Relaxed structures from a DFT study of an N dangling bond (backed by three Ga) near the interface of Si3N4 on the polar faces of Al0.25Ga0.75N

They can include metastable forms and reference structures, such as a clean host or a free molecule. Learned potentials proposed many of the starting structures, and made any amorphous part.

A reaction's end (Al20Ga55H22N146Si50, net moment 1 μB), relaxed in r2SCAN:
293
Lattice="11.4786 0 0 -0.4415 11.4701 0 -0.3003 -0.2072 23.7841" pbc="T T T"
N 10.197 1.205 0.459
N 0.059 6.629 0.539
N 9.171 4.41 0.68
N 6.987 1.985 0.78
N 3.827 2.71 0.834
N 0.747 3.525 0.834
N 6.085 5.029 0.764
N 2.13 8.898 0.835
N 10.573 9.688 0.802
N 4.308 11.077 0.773
N 1.64 0.419 0.939
N 3.105 5.801 0.943
N 5.241 8.043 0.909
N 7.473 10.423 0.984
N 8.339 7.357 1.083
Ga 8.742 2.494 1.232
Al 0.405 1.679 1.344
Ga 10.172 7.865 1.298
Al 9.254 10.967 1.295
Ga 6.541 0.277 1.41
Ga 3.362 0.889 1.437
Ga 5.681 3.183 1.399
Ga 10.95 4.874 1.397
Al 4.764 6.269 1.449
Ga 1.801 7.049 1.373
Al 0.844 10.19 1.401
Ga 2.577 4.095 1.453
Ga 7.828 5.545 1.459
Ga 6.986 8.639 1.522
Ga 3.902 9.333 1.496
N 8.791 2.513 3.244
N 9.228 10.938 3.217
N 0.358 1.754 3.262
N 10.964 4.845 3.309
N 10.111 7.845 3.281
N 0.862 10.076 3.314
N 6.529 0.206 3.36
N 3.492 0.952 3.382
N 5.658 3.319 3.354
N 2.575 4.056 3.401
N 7.821 5.532 3.384
N 4.825 6.327 3.37
N 1.739 7.112 3.368
N 6.945 8.618 3.441
N 3.896 9.321 3.418
Ga 1.683 0.445 3.913
Ga 10.098 1.24 3.933
Ga 6.998 2.012 3.924
Al 3.042 5.827 3.923
Ga 10.548 9.653 3.919
Ga 3.9 2.752 3.986
Ga 0.805 3.516 3.962
Ga 9.205 4.279 3.953
Al 6.081 5.052 3.979
Ga -0.03 6.607 3.986
Ga 8.333 7.342 3.958
Al 5.215 8.078 4.009
Al 2.136 8.857 3.992
Ga 7.458 10.437 3.959
Ga 4.347 11.143 4.03
N 2.998 5.843 5.847
N 1.693 0.459 5.887
N 10.097 1.226 5.887
N 6.988 1.957 5.896
N 3.895 2.749 5.927
N 0.775 3.543 5.916
N 9.254 4.298 5.901
N 6.104 5.041 5.861
N -0.03 6.558 5.937
N 8.336 7.36 5.9
N 5.192 8.129 5.888
N 2.164 8.852 5.894
N 10.536 9.652 5.872
N 7.423 10.456 5.913
N 4.37 11.129 5.981
Al 6.548 0.212 6.527
Ga 8.762 2.497 6.51
Ga 5.669 3.256 6.533
Ga 2.569 4.05 6.521
Al 10.984 4.801 6.52
Ga 7.874 5.558 6.491
Ga 4.773 6.32 6.517
Al 1.721 7.096 6.489
Ga 10.112 7.873 6.524
Ga 6.979 8.642 6.497
Al 3.894 9.366 6.52
Ga 0.831 10.145 6.545
Ga 9.212 10.915 6.537
Ga 3.453 0.962 6.56
Ga 0.385 1.737 6.555
N 6.538 0.215 8.431
N 10.993 4.791 8.415
N 7.827 5.554 8.428
N 1.726 7.096 8.378
N 6.946 8.625 8.442
N 3.922 9.329 8.41
N 3.422 1.001 8.523
N 0.418 1.7 8.526
N 8.758 2.502 8.452
N 5.632 3.283 8.49
N 2.611 4.006 8.482
N 4.828 6.316 8.475
N 10.107 7.911 8.467
N 0.847 10.191 8.519
N 9.213 10.914 8.489
Ga 9.2 4.312 9.026
Al 6.108 5.033 9.048
Ga -0.039 6.603 9.025
Ga 8.316 7.36 9.012
Al 5.223 8.091 9.027
Ga 10.088 1.235 9.108
Ga 6.981 1.997 9.091
Al 3.899 2.756 9.101
Ga 0.842 3.517 9.131
Ga 3.021 5.815 9.089
Ga 2.154 8.857 9.111
Ga 7.429 10.408 9.08
Ga 4.31 11.134 9.063
Al 1.718 0.453 9.167
Ga 10.559 9.692 9.187
N 9.194 4.314 10.949
N 6.129 5.002 10.941
N -0.017 6.643 10.947
N 8.344 7.382 10.92
N 5.211 8.089 10.914
N 3.902 2.765 11.001
N 2.965 5.843 11.036
N 7.431 10.412 11.042
N 4.263 11.05 11.003
N 1.687 0.455 11.093
N 10.069 1.296 11.052
N 7.04 1.981 11.062
N 0.818 3.496 11.131
N 2.18 8.807 11.078
N 10.558 9.755 11.206
Ga 10.966 4.868 11.526
Ga 6.465 0.168 11.588
Al 8.786 2.581 11.578
Ga 5.67 3.231 11.629
Ga 7.861 5.622 11.582
Ga 4.784 6.274 11.554
Ga 10.098 7.901 11.602
Ga 6.984 8.597 11.562
Al 3.928 9.269 11.605
Ga 3.476 0.969 11.709
Al 0.352 1.708 11.653
Al 1.669 7.072 11.676
Ga 2.604 4.059 11.781
Ga 9.131 11.026 11.755
Ga 0.943 10.118 11.867
H 0.226 1.513 13.231
H 3.723 1.127 13.287
N 6.093 0.01 13.419
N 8.941 2.949 13.384
N 6.979 8.286 13.449
N 10.791 5.204 13.453
N 8.073 5.774 13.497
N 5.006 6.114 13.451
N 1.392 7.153 13.548
N 9.991 7.821 13.495
N 4.056 8.696 13.555
N 5.574 3.146 13.723
N 2.95 4.28 13.655
N 9.022 -0.001 13.8
N 1.571 9.832 13.813
H 6.547 3.397 13.939
H -0.018 4.538 13.872
Si 9.146 4.569 13.935
H 4.259 9.631 13.949
Si 8.394 7.419 14.007
Si 5.488 7.622 14.043
Si -0.216 6.845 14.118
Si 4.554 4.66 14.209
H 0.44 2.655 14.296
Si 2.381 8.345 14.315
Si 5.604 1.346 14.444
H 9.321 10.975 14.353
Si 6.956 11.185 14.482
Si 8.837 1.725 14.563
N 0.549 3.393 15.005
N 7.259 1.388 15.141
Si 2.171 3.903 15.118
Si 0.892 10.606 15.107
N 1.523 0.809 15.368
N 10.666 10.652 15.531
N 9.198 4.324 15.604
N 3.369 2.743 15.704
N 8.463 7.859 15.715
N 4.656 0.468 15.765
N 10.093 1.841 15.766
N 5.687 7.658 15.755
N 6.587 10.18 15.787
N 4.707 4.843 15.941
N -0.386 6.797 15.871
Si 10.613 3.463 16.03
N 2.805 8.049 16.005
Si -0.101 0.814 16.131
Si 3.02 1.181 16.136
H 9.033 5.116 16.211
N 1.949 5.258 16.244
Si 7.034 8.592 16.296
Si 4.369 7.933 16.747
N 1.28 10.026 16.748
Si 4.538 3.351 16.834
Si 9.803 7.591 16.755
Si 5.265 10.869 16.774
H 6.426 2.075 16.923
Si 0.5 5.757 17.004
Si 3.442 5.4 17.051
Si -0.371 10.205 17.153
N 4.242 9.581 17.383
N 11.07 4.217 17.471
Si 2.505 9.17 17.45
N 5.698 2.376 17.578
N 2.587 1.354 17.782
H 6.801 6.079 17.753
N 10.298 8.923 17.798
N -0.144 0.327 17.857
N 6.847 0.13 18.025
N 9.397 6.441 17.95
N 4.053 6.706 17.952
N 7.086 8.774 18.009
N 3.492 4.009 18.051
H 2.022 0.622 18.183
N 0.613 6.748 18.442
H 8.74 2.152 18.493
Si 7.935 6.02 18.69
Si 7.372 10.372 18.725
Si 2.671 2.733 18.785
Si 10.058 3.898 18.911
Si 5.909 1.285 19.006
N 9.636 2.218 18.971
N 8.355 4.449 19.22
Si 10.576 6.516 19.226
N 2.107 8.853 19.189
Si 10.356 0.697 19.268
N 8.976 10.685 19.345
Si 10.108 9.306 19.506
Si 6.511 8.143 19.578
Si 4.277 6.283 19.674
N 4.979 -0.063 19.809
N 1.306 3.032 19.824
Si 1.61 7.273 19.795
N 10.934 4.982 19.938
N 3.822 2.292 19.958
N 5.422 4.903 20.017
N 2.57 5.865 20.131
N 7.518 6.904 20.144
N 4.903 7.928 20.126
N 6.403 2.481 20.232
N 9.925 7.773 20.172
N 6.642 9.774 20.169
Si 7.102 4.054 20.301
N 2.139 0.321 20.362
Si 1.718 10.066 20.435
Si 1.133 4.659 20.468
N -0.027 9.899 20.455
Si 3.772 0.738 20.647
Si 4.891 3.364 20.604
Si 4.792 9.745 20.656
Si 1.123 1.599 20.904
N 10.98 0.954 20.988
H -0.388 10.706 20.979
N 0.72 7.377 21.423
Si 8.729 7.441 21.355
H 0.175 8.24 21.38
N 3.145 9.873 21.528
Si 7.295 10.167 21.748
N 8.343 0.366 21.975
N 7.325 4.347 22.043
N 8.358 8.913 22.116
H 7.531 0.929 22.249
N 0.784 4.835 22.183
N 9.552 6.064 22.239
N 4.058 0.928 22.329
N 4.495 3.601 22.262
N 5.548 10.16 22.257
Si 9.798 1.291 22.357
N 1.655 2.292 22.396
N 10.1 3.065 22.373
H 5.228 6.032 22.357
Si -0.149 6.249 22.502
H 6.619 6.91 22.646
Si 8.944 4.436 22.692
Si 5.721 4.717 22.799
Si 4.055 10.821 22.807
Si 3.406 2.392 22.899
Si 0.365 3.359 22.894
H 7.162 7.171 23.098
H 1.907 8.668 23.597
H 10.197 9.463 23.561
H 4.955 7.897 23.673
H 6.982 10.101 23.781

A reaction's end (Al20Ga55H22N146Si50, net moment 1 μB), relaxed in r2SCAN:
293
Lattice="11.4786 0 0 -0.4415 11.4701 0 -0.3003 -0.2072 23.7841" pbc="T T T"
N 10.195 1.207 0.458
N 0.057 6.631 0.539
N 9.17 4.412 0.679
N 6.985 1.988 0.78
N 3.825 2.712 0.833
N 0.745 3.527 0.833
N 6.083 5.031 0.763
N 2.128 8.9 0.834
N 10.571 9.69 0.801
N 4.306 11.079 0.773
N 1.637 0.421 0.939
N 3.103 5.804 0.942
N 5.239 8.045 0.908
N 7.47 10.425 0.983
N 8.337 7.359 1.083
Ga 8.74 2.496 1.231
Al 0.403 1.682 1.343
Ga 10.17 7.867 1.297
Al 9.252 10.97 1.295
Ga 6.539 0.279 1.409
Ga 3.36 0.891 1.437
Ga 5.679 3.186 1.398
Ga 10.948 4.877 1.397
Al 4.762 6.271 1.448
Ga 1.799 7.051 1.373
Al 0.842 10.193 1.4
Ga 2.575 4.097 1.452
Ga 7.826 5.547 1.458
Ga 6.984 8.642 1.522
Ga 3.9 9.335 1.495
N 8.789 2.515 3.244
N 9.226 10.941 3.217
N 0.356 1.757 3.262
N 10.962 4.847 3.308
N 10.109 7.848 3.28
N 0.86 10.078 3.313
N 6.527 0.208 3.36
N 3.49 0.955 3.381
N 5.656 3.322 3.354
N 2.573 4.058 3.4
N 7.819 5.534 3.384
N 4.823 6.33 3.369
N 1.737 7.114 3.368
N 6.942 8.62 3.441
N 3.894 9.323 3.418
Ga 1.681 0.447 3.913
Ga 10.096 1.243 3.933
Ga 6.996 2.014 3.924
Al 3.04 5.83 3.922
Ga 10.546 9.656 3.918
Ga 3.898 2.754 3.986
Ga 0.802 3.518 3.961
Ga 9.203 4.281 3.953
Al 6.079 5.054 3.978
Ga -0.032 6.609 3.985
Ga 8.331 7.344 3.958
Al 5.213 8.08 4.008
Al 2.134 8.859 3.992
Ga 7.455 10.439 3.959
Ga 4.345 11.146 4.029
N 2.996 5.845 5.847
N 1.691 0.462 5.886
N 10.095 1.229 5.886
N 6.986 1.959 5.896
N 3.892 2.752 5.927
N 0.773 3.545 5.916
N 9.252 4.3 5.9
N 6.102 5.043 5.86
N -0.032 6.56 5.936
N 8.334 7.362 5.899
N 5.19 8.131 5.888
N 2.162 8.854 5.893
N 10.534 9.654 5.872
N 7.421 10.458 5.912
N 4.368 11.131 5.98
Al 6.546 0.215 6.527
Ga 8.759 2.499 6.51
Ga 5.667 3.259 6.532
Ga 2.567 4.053 6.521
Al 10.981 4.803 6.52
Ga 7.872 5.56 6.491
Ga 4.771 6.322 6.517
Al 1.719 7.098 6.489
Ga 10.11 7.875 6.524
Ga 6.977 8.645 6.497
Al 3.892 9.368 6.52
Ga 0.829 10.147 6.545
Ga 9.21 10.918 6.536
Ga 3.451 0.965 6.559
Ga 0.383 1.739 6.554
N 6.536 0.217 8.43
N 10.991 4.793 8.415
N 7.825 5.556 8.427
N 1.724 7.098 8.378
N 6.944 8.627 8.442
N 3.92 9.331 8.409
N 3.42 1.003 8.522
N 0.416 1.702 8.525
N 8.756 2.504 8.451
N 5.629 3.285 8.489
N 2.609 4.008 8.482
N 4.826 6.318 8.474
N 10.105 7.913 8.466
N 0.844 10.194 8.518
N 9.211 10.916 8.488
Ga 9.198 4.314 9.026
Al 6.106 5.035 9.047
Ga -0.041 6.606 9.024
Ga 8.314 7.362 9.011
Al 5.221 8.093 9.027
Ga 10.086 1.237 9.107
Ga 6.979 1.999 9.09
Al 3.897 2.758 9.101
Ga 0.84 3.519 9.131
Ga 3.019 5.817 9.088
Ga 2.152 8.86 9.11
Ga 7.427 10.41 9.08
Ga 4.308 11.136 9.062
Al 1.716 0.455 9.167
Ga 10.557 9.694 9.186
N 9.192 4.316 10.949
N 6.127 5.004 10.941
N -0.019 6.646 10.947
N 8.342 7.384 10.92
N 5.209 8.091 10.913
N 3.9 2.767 11
N 2.963 5.845 11.035
N 7.429 10.414 11.042
N 4.261 11.052 11.003
N 1.685 0.457 11.092
N 10.066 1.298 11.051
N 7.037 1.983 11.061
N 0.816 3.498 11.13
N 2.178 8.809 11.078
N 10.556 9.757 11.206
Ga 10.964 4.87 11.526
Ga 6.463 0.17 11.587
Al 8.784 2.583 11.577
Ga 5.668 3.233 11.628
Ga 7.859 5.624 11.581
Ga 4.782 6.276 11.554
Ga 10.096 7.904 11.601
Ga 6.982 8.599 11.561
Al 3.926 9.271 11.605
Ga 3.474 0.971 11.709
Al 0.35 1.71 11.653
Al 1.667 7.074 11.675
Ga 2.602 4.061 11.781
Ga 9.129 11.028 11.754
Ga 0.941 10.12 11.867
H 0.224 1.515 13.23
H 3.718 1.127 13.286
N 6.092 0.012 13.419
N 8.939 2.951 13.383
N 6.977 8.288 13.449
N 10.79 5.206 13.453
N 8.071 5.776 13.497
N 5.005 6.116 13.451
N 1.391 7.155 13.547
N 9.989 7.823 13.495
N 4.055 8.698 13.554
N 5.573 3.147 13.723
N 2.949 4.282 13.654
N 9.02 0.001 13.8
N 1.57 9.835 13.813
H 6.546 3.399 13.939
H -0.02 4.54 13.871
Si 9.144 4.571 13.935
H 4.257 9.633 13.948
Si 8.392 7.421 14.007
Si 5.486 7.624 14.042
Si -0.217 6.847 14.117
Si 4.552 4.662 14.209
H 0.438 2.658 14.295
Si 2.379 8.348 14.315
Si 5.603 1.348 14.444
H 9.319 10.976 14.352
Si 6.955 11.187 14.482
Si 8.836 1.726 14.563
N 0.547 3.395 15.005
N 7.258 1.39 15.141
Si 2.169 3.905 15.117
Si 0.89 10.608 15.106
N 1.522 0.811 15.367
N 10.665 10.655 15.531
N 9.197 4.326 15.603
N 3.367 2.745 15.704
N 8.461 7.862 15.715
N 4.655 0.471 15.765
N 10.091 1.843 15.766
N 5.685 7.66 15.754
N 6.585 10.182 15.786
N 4.706 4.844 15.941
N -0.388 6.799 15.87
Si 10.611 3.465 16.03
N 2.803 8.051 16.005
Si -0.103 0.816 16.131
Si 3.019 1.183 16.135
H 9.032 5.119 16.21
N 1.947 5.26 16.243
Si 7.033 8.594 16.295
Si 4.367 7.935 16.747
N 1.279 10.029 16.748
Si 4.536 3.353 16.834
Si 9.802 7.593 16.754
Si 5.264 10.871 16.774
H 6.425 2.078 16.924
Si 0.499 5.759 17.003
Si 3.44 5.402 17.051
Si -0.372 10.208 17.153
Si 2.504 9.172 17.45
N 4.24 9.583 17.383
N 11.069 4.219 17.47
N 5.696 2.378 17.578
N 2.586 1.356 17.782
H 6.8 6.082 17.752
N 10.296 8.925 17.797
N -0.145 0.329 17.857
N 9.395 6.443 17.95
N 6.845 0.132 18.024
N 4.051 6.708 17.951
N 7.084 8.776 18.009
N 3.49 4.011 18.051
H 2.023 0.622 18.184
N 0.611 6.75 18.441
H 8.735 2.155 18.5
Si 7.933 6.023 18.689
Si 7.37 10.374 18.725
Si 2.669 2.735 18.785
Si 10.056 3.9 18.91
Si 5.907 1.287 19.006
N 9.634 2.22 18.971
N 8.354 4.45 19.219
Si 10.574 6.518 19.226
N 2.105 8.855 19.188
Si 10.354 0.699 19.268
N 8.975 10.687 19.345
Si 10.106 9.307 19.506
Si 6.509 8.145 19.578
Si 4.275 6.285 19.673
N 4.977 -0.06 19.808
N 1.305 3.034 19.824
Si 1.608 7.275 19.794
N 10.932 4.984 19.938
N 3.82 2.295 19.958
N 5.42 4.905 20.017
N 2.568 5.867 20.13
N 7.516 6.905 20.144
N 4.901 7.93 20.126
N 6.402 2.483 20.231
N 9.923 7.775 20.172
N 6.64 9.776 20.169
Si 7.101 4.056 20.301
N 2.138 0.324 20.362
Si 1.716 10.068 20.435
Si 1.131 4.661 20.468
N -0.029 9.901 20.455
Si 3.77 0.74 20.647
Si 4.889 3.366 20.604
Si 4.79 9.747 20.656
Si 1.121 1.601 20.903
N 10.979 0.956 20.988
H -0.39 10.708 20.979
N 0.718 7.38 21.422
Si 8.727 7.442 21.355
H 0.173 8.242 21.379
N 3.143 9.875 21.527
Si 7.293 10.169 21.748
N 8.342 0.368 21.974
N 7.323 4.349 22.042
N 8.357 8.915 22.115
H 7.529 0.931 22.247
N 0.782 4.837 22.182
N 9.551 6.066 22.239
N 4.056 0.93 22.329
N 4.494 3.604 22.262
N 5.546 10.162 22.257
Si 9.796 1.293 22.356
N 1.653 2.294 22.396
N 10.098 3.067 22.373
H 5.229 6.035 22.356
Si -0.151 6.251 22.502
H 6.618 6.908 22.647
Si 8.943 4.438 22.692
Si 5.719 4.719 22.798
Si 4.053 10.823 22.806
Si 3.404 2.394 22.898
Si 0.363 3.361 22.893
H 7.162 7.173 23.096
H 1.905 8.67 23.597
H 10.194 9.465 23.56
H 4.953 7.9 23.672
H 6.979 10.105 23.781

A reaction's end (Al20Ga55H22N146Si50, net moment 1 μB), relaxed in r2SCAN:
293
Lattice="11.4786 0 0 -0.4415 11.4701 0 -0.3003 -0.2072 23.7841" pbc="T T T"
N 10.202 1.195 0.459
N 0.056 6.626 0.542
N 9.178 4.401 0.683
N 6.998 1.974 0.773
N 3.837 2.711 0.831
N 0.758 3.521 0.836
N 6.102 5.023 0.768
N 2.137 8.893 0.834
N 10.578 9.674 0.82
N 4.311 11.074 0.766
N 1.645 0.412 0.938
N 3.113 5.801 0.943
N 5.258 8.036 0.903
N 8.327 7.352 0.954
N 7.487 10.408 0.987
Ga 8.748 2.492 1.237
Al 0.413 1.675 1.343
Ga 10.16 7.85 1.335
Al 9.264 10.962 1.307
Ga 6.551 0.264 1.401
Ga 3.367 0.891 1.432
Ga 5.695 3.181 1.392
Ga 10.957 4.869 1.398
Al 4.775 6.263 1.448
Ga 1.802 7.044 1.371
Al 0.853 10.184 1.409
Ga 2.587 4.095 1.454
Ga 7.844 5.553 1.468
Ga 7.002 8.621 1.54
Ga 3.913 9.325 1.486
N 8.797 2.509 3.246
N 9.237 10.934 3.225
N 0.365 1.751 3.261
N 10.971 4.842 3.31
N 10.114 7.84 3.295
N 0.871 10.073 3.319
N 6.538 0.199 3.353
N 3.499 0.95 3.377
N 5.669 3.315 3.35
N 2.583 4.053 3.401
N 7.831 5.536 3.384
N 4.834 6.324 3.369
N 1.745 7.109 3.368
N 6.957 8.608 3.447
N 3.906 9.316 3.412
Ga 1.692 0.443 3.914
Ga 10.106 1.238 3.936
Ga 7.004 2.006 3.922
Al 3.05 5.826 3.921
Ga 10.557 9.647 3.927
Ga 3.909 2.75 3.983
Ga 0.811 3.514 3.961
Ga 9.211 4.278 3.954
Al 6.092 5.049 3.976
Ga -0.023 6.605 3.99
Ga 8.342 7.338 3.975
Al 5.225 8.074 4.009
Al 2.146 8.853 3.991
Ga 7.464 10.431 3.962
Ga 4.354 11.139 4.024
N 3.004 5.842 5.847
N 1.699 0.459 5.886
N 10.103 1.225 5.888
N 6.993 1.954 5.895
N 3.9 2.748 5.925
N 0.78 3.542 5.916
N 9.259 4.296 5.902
N 6.11 5.039 5.859
N -0.024 6.556 5.941
N 8.342 7.358 5.911
N 5.197 8.127 5.888
N 2.17 8.851 5.893
N 10.542 9.65 5.878
N 7.428 10.454 5.914
N 4.376 11.127 5.977
Al 6.553 0.211 6.526
Ga 8.766 2.495 6.51
Ga 5.674 3.255 6.531
Ga 2.575 4.049 6.519
Al 10.989 4.799 6.521
Ga 7.879 5.554 6.494
Ga 4.779 6.318 6.516
Al 1.727 7.094 6.489
Ga 10.12 7.872 6.529
Ga 6.982 8.642 6.5
Al 3.899 9.364 6.519
Ga 0.838 10.144 6.546
Ga 9.217 10.915 6.538
Ga 3.459 0.962 6.557
Ga 0.39 1.736 6.555
N 6.54 0.216 8.43
N 10.996 4.79 8.416
N 7.83 5.553 8.429
N 1.73 7.097 8.378
N 6.948 8.626 8.444
N 3.925 9.33 8.408
N 3.425 1.002 8.52
N 0.421 1.7 8.526
N 8.761 2.502 8.451
N 5.634 3.283 8.488
N 2.614 4.006 8.48
N 4.83 6.316 8.474
N 10.11 7.911 8.47
N 0.85 10.192 8.518
N 9.215 10.915 8.49
Ga 9.203 4.312 9.026
Al 6.11 5.033 9.047
Ga -0.035 6.603 9.024
Ga 8.318 7.36 9.011
Al 5.225 8.092 9.026
Ga 10.091 1.236 9.108
Ga 6.984 1.999 9.089
Al 3.901 2.757 9.1
Ga 0.845 3.517 9.131
Ga 3.023 5.815 9.087
Ga 2.156 8.859 9.11
Ga 7.431 10.409 9.08
Ga 4.312 11.135 9.06
Al 1.721 0.454 9.166
Ga 10.563 9.694 9.187
N 9.195 4.316 10.949
N 6.129 5.004 10.94
N -0.016 6.645 10.946
N 8.344 7.384 10.919
N 5.21 8.091 10.912
N 3.902 2.768 10.999
N 2.964 5.844 11.033
N 7.431 10.415 11.041
N 4.262 11.053 11
N 1.688 0.457 11.091
N 10.069 1.298 11.052
N 7.04 1.985 11.06
N 0.818 3.497 11.13
N 2.179 8.81 11.078
N 10.559 9.758 11.206
Ga 10.967 4.87 11.526
Ga 4.783 6.276 11.55
Ga 6.464 0.172 11.582
Al 8.787 2.583 11.577
Ga 5.669 3.234 11.627
Ga 7.861 5.624 11.579
Ga 10.099 7.903 11.599
Ga 6.983 8.6 11.558
Al 3.927 9.272 11.602
Ga 3.476 0.972 11.707
Al 0.353 1.709 11.653
Al 1.67 7.074 11.674
Ga 2.602 4.061 11.78
Ga 9.13 11.029 11.753
Ga 0.942 10.121 11.868
H 0.229 1.51 13.23
H 3.72 1.133 13.286
N 6.085 0.02 13.412
N 8.942 2.952 13.383
N 5.001 6.117 13.447
N 6.975 8.287 13.445
N 10.791 5.208 13.452
N 8.071 5.776 13.495
N 1.391 7.157 13.545
N 9.989 7.824 13.491
N 4.051 8.702 13.551
N 5.565 3.152 13.722
N 2.94 4.287 13.655
N 9.016 0.005 13.798
N 1.562 9.838 13.818
H 6.537 3.404 13.943
H -0.021 4.541 13.872
Si 9.145 4.572 13.932
H 4.255 9.636 13.946
Si 8.392 7.422 14.002
Si 5.482 7.626 14.035
Si -0.217 6.849 14.115
Si 4.543 4.667 14.207
H 0.437 2.653 14.295
Si 2.376 8.351 14.313
Si 5.593 1.353 14.438
H 9.31 10.977 14.354
Si 6.948 11.197 14.473
Si 8.832 1.73 14.563
N 0.542 3.394 15.002
N 7.25 1.396 15.135
Si 2.16 3.911 15.119
Si 0.879 10.604 15.115
N 1.509 0.807 15.38
N 10.654 10.648 15.543
N 9.197 4.327 15.6
N 3.355 2.748 15.704
N 5.679 7.665 15.746
N 8.46 7.868 15.708
N 4.646 0.475 15.761
N 10.084 1.841 15.771
N 6.575 10.19 15.772
N 4.694 4.848 15.938
N -0.388 6.806 15.868
Si 10.609 3.463 16.028
N 2.799 8.054 16.003
Si -0.116 0.809 16.142
Si 3.009 1.186 16.138
H 9.04 5.123 16.205
N 1.935 5.264 16.249
Si 7.027 8.603 16.275
Si 9.799 7.595 16.75
Si 4.363 7.938 16.741
Si 4.525 3.357 16.831
N 1.269 10.023 16.755
Si 5.256 10.875 16.765
H 6.414 2.082 16.915
Si 0.483 5.762 17.013
Si 3.43 5.406 17.05
Si -0.381 10.201 17.166
N 4.235 9.586 17.379
N 11.065 4.214 17.469
Si 2.499 9.171 17.452
N 5.686 2.382 17.571
H 6.822 6.021 17.617
N 2.587 1.359 17.788
N 10.28 8.921 17.809
N -0.158 0.321 17.868
N 9.4 6.437 17.934
N 4.051 6.712 17.947
N 6.844 0.14 18.015
N 7.066 8.793 17.983
N 3.482 4.015 18.05
H 2.029 0.623 18.194
H 8.736 2.145 18.506
N 0.583 6.755 18.454
Si 7.915 5.992 18.603
Si 7.362 10.377 18.712
Si 2.659 2.743 18.789
Si 10.051 3.893 18.907
Si 5.907 1.293 18.997
N 9.632 2.212 18.984
N 8.344 4.438 19.183
Si 10.54 6.523 19.247
N 2.1 8.855 19.189
Si 10.35 0.69 19.281
N 8.96 10.678 19.373
Si 6.482 8.145 19.533
Si 10.08 9.282 19.519
Si 4.266 6.289 19.671
N 4.965 -0.048 19.797
N 1.284 3.032 19.819
Si 1.593 7.274 19.793
N 10.917 4.98 19.937
N 3.793 2.317 19.983
N 5.414 4.915 20.017
N 7.477 6.881 20.023
N 2.558 5.869 20.122
N 4.882 7.944 20.115
N 6.618 9.777 20.148
N 6.388 2.491 20.221
N 9.85 7.763 20.206
Si 7.102 4.061 20.286
N 2.131 0.321 20.362
Si 1.703 10.065 20.434
Si 1.115 4.659 20.464
N -0.043 9.887 20.455
Si 3.762 0.753 20.643
Si 4.885 3.381 20.609
Si 4.765 9.747 20.637
Si 1.12 1.602 20.905
N 10.979 0.942 20.998
H -0.401 10.7 20.973
N 0.699 7.375 21.412
Si 8.598 7.351 21.371
H 0.142 8.229 21.369
N 3.133 9.881 21.527
Si 7.228 10.225 21.718
N 8.333 0.384 21.977
N 7.35 4.33 22.029
N 8.328 8.938 22.108
N 0.789 4.835 22.182
N 9.568 6.025 22.225
N 5.531 10.175 22.24
N 4.065 0.945 22.323
H 7.541 0.941 22.323
N 4.511 3.643 22.27
H 7.31 7.193 22.337
Si 9.808 1.288 22.365
N 1.666 2.297 22.392
N 10.117 3.052 22.38
H 5.422 6.126 22.395
Si -0.157 6.242 22.498
Si 8.962 4.416 22.691
Si 5.765 4.75 22.797
Si 4.04 10.834 22.801
Si 3.421 2.415 22.894
Si 0.378 3.359 22.896
H 1.908 8.665 23.596
H 10.233 9.448 23.579
H 7.934 7.178 23.716
H 4.986 7.877 23.666
H 7.037 10.066 23.781
